Relaxed structures from a DFT study of the gas-phase oxygen transfer PtCl2(CO) + N2O → PtOCl2(CO) + N2

They can include metastable forms and fragments. Learned potentials proposed many of the starting structures.

A free molecule (1 C, 2 Cl, 2 O and 1 Pt atoms, triplet), relaxed in ωB97X-D3(BJ):
6
pbc="F F F"
Pt 0.01 0.481 0.073
C -0.28 -1.341 -0.583
O -0.417 -2.405 -0.918
Cl 0.437 2.522 0.961
Cl 1.187 -0.512 1.725
O -0.937 1.256 -1.259

A free molecule (1 C, 2 Cl, 2 O and 1 Pt atoms, singlet), relaxed in ωB97X-D3(BJ):
6
pbc="F F F"
Pt -0.013 0.468 0.088
C -0.252 -1.361 -0.564
O -0.357 -2.428 -0.903
Cl 0.348 2.544 0.928
Cl 1.506 -0.394 1.507
O -1.231 1.17 -1.056

The reactants' complex (1 C, 2 Cl, 2 N, 2 O and 1 Pt atoms, singlet), relaxed in ωB97X-D3(BJ):
8
pbc="F F F"
Pt -0.112 -0.232 -0.539
C -0.438 0.149 -2.286
O -0.642 0.388 -3.373
Cl -0.259 -2.47 -0.938
Cl 0.07 1.973 0.053
N 0.638 0.855 3.16
N 0.464 0.101 2.372
O 0.279 -0.765 1.551
